Relaxed structures from a DFT study of a vacancy of Sn in SnO2 (P42/mnm)

They can include metastable forms, forms that only their symmetry keeps from distorting, and reference structures, such as a clean host or a free molecule. Many lattices were held, and may come from another functional. Learned potentials proposed many of the starting structures, and made any amorphous part.

A supercell with the defect (80 O and 39 Sn atoms, charge -3, net moment 1 μB), relaxed in HSE06:
119
Lattice="9.5191 -4.7596 -6.4013 -4.7596 -9.5191 6.4013 -9.5191 4.7596 -6.4013" pbc="T T T"
O 0.965 -0.992 -11.068
O 1.496 -3.371 -9.568
O -1.489 -1.432 -9.592
Sn 0.091 -0.096 -9.603
O -3.332 1.48 -9.615
O -3.844 -5.643 -8.019
O 3.835 -3.852 -7.98
O -0.912 -3.806 -8.006
Sn -2.392 -2.366 -8.008
Sn 2.393 -2.402 -7.993
O -3.862 -0.912 -8.002
O -5.703 0.927 -8.005
O 0.944 -0.952 -7.936
O -3.249 -8.001 -6.395
O -1.416 -6.168 -6.404
O 3.301 -6.228 -6.405
Sn -4.757 -4.772 -6.403
Sn 4.779 -4.776 -6.397
Sn -0.003 -4.749 -6.4
O -3.31 -3.293 -6.4
O 1.465 -3.317 -6.393
O 6.2 -3.287 -6.389
O -6.229 -1.453 -6.404
O -1.477 -1.451 -6.398
Sn -4.786 0.024 -6.403
O -8.026 1.397 -6.398
O -3.297 1.45 -6.416
O -0.884 -8.612 -4.784
O 3.826 -8.588 -4.812
Sn -2.4 -7.182 -4.838
Sn -7.204 -7.086 -4.828
Sn 2.368 -7.146 -4.807
Sn 7.157 -7.123 -4.832
O 0.922 -5.696 -4.804
O 5.642 -5.686 -4.774
O -3.825 -5.645 -4.792
O -5.684 -3.823 -4.802
O -0.914 -3.818 -4.795
O 3.828 -3.837 -4.823
Sn -7.144 -2.377 -4.803
Sn -2.389 -2.373 -4.785
Sn 2.36 -2.37 -4.789
O -8.612 -0.948 -4.801
O -3.862 -0.919 -4.811
O 0.918 -0.919 -4.792
O -5.716 0.917 -4.803
Sn -7.181 2.406 -4.8
O -5.597 -8.362 -4.602
O -1.4 -11.024 -3.168
Sn 0.024 -9.557 -3.205
Sn 4.752 -9.501 -3.209
O -3.291 -8.062 -3.179
O 1.463 -8.076 -3.199
O 6.215 -8.048 -3.217
O -6.204 -6.227 -3.224
O -1.464 -6.225 -3.225
O 3.285 -6.217 -3.203
Sn -9.532 -4.76 -3.193
Sn -0.005 -4.769 -3.207
Sn -4.74 -4.742 -3.205
Sn 4.726 -4.74 -3.204
O 1.509 -3.393 -3.23
O -8.065 -3.304 -3.206
O -3.304 -3.285 -3.172
O -10.976 -1.461 -3.17
O -6.225 -1.459 -3.202
O -1.486 -1.458 -3.215
Sn -9.522 -0.013 -3.19
Sn -4.775 0.019 -3.207
O -3.381 1.512 -3.238
O 0.981 -1.004 -1.741
Sn 2.417 -11.922 -1.621
O 0.941 -10.445 -1.587
O -5.657 -8.625 -1.609
O -0.912 -8.596 -1.612
O 3.843 -8.568 -1.596
Sn -7.116 -7.168 -1.617
Sn -2.375 -7.135 -1.61
Sn 2.372 -7.14 -1.602
O -8.56 -5.683 -1.61
O -3.851 -5.699 -1.611
O 0.901 -5.713 -1.599
O -5.713 -3.861 -1.616
O -0.924 -3.86 -1.61
O -10.412 -3.841 -1.605
Sn -11.941 -2.414 -1.561
Sn -7.146 -2.386 -1.602
Sn 2.337 -2.352 -1.604
Sn -2.333 -2.321 -1.557
O -8.586 -0.925 -1.595
O -3.872 -0.92 -1.62
O -1.445 -10.983 0.007
O 3.255 -10.917 0.004
Sn -4.76 -9.515 0.035
Sn -0.012 -9.511 -0.013
O -3.289 -8.055 0.001
O 1.454 -8.063 -0.002
O -10.926 -6.272 0.002
O -6.205 -6.233 -0.018
O -1.458 -6.213 0
Sn -9.534 -4.782 -0.004
Sn -4.765 -4.766 -0.008
Sn -0.001 -4.743 0.001
O -8.064 -3.314 -0.006
O -3.346 -3.347 -0.011
O -1.549 -1.47 0.032
O 0.918 -10.394 1.595
O -5.677 -8.593 1.607
O -0.917 -8.586 1.594
Sn -7.123 -7.153 1.598
Sn -2.38 -7.129 1.616
O -8.571 -5.685 1.576
O -3.849 -5.685 1.602
O -0.927 -3.869 1.619
O -1.38 -11.03 3.17
O -3.278 -8.046 3.187
O -6.269 -6.128 3.162
Sn -4.757 -9.514 3.326
O -5.747 -8.514 4.667
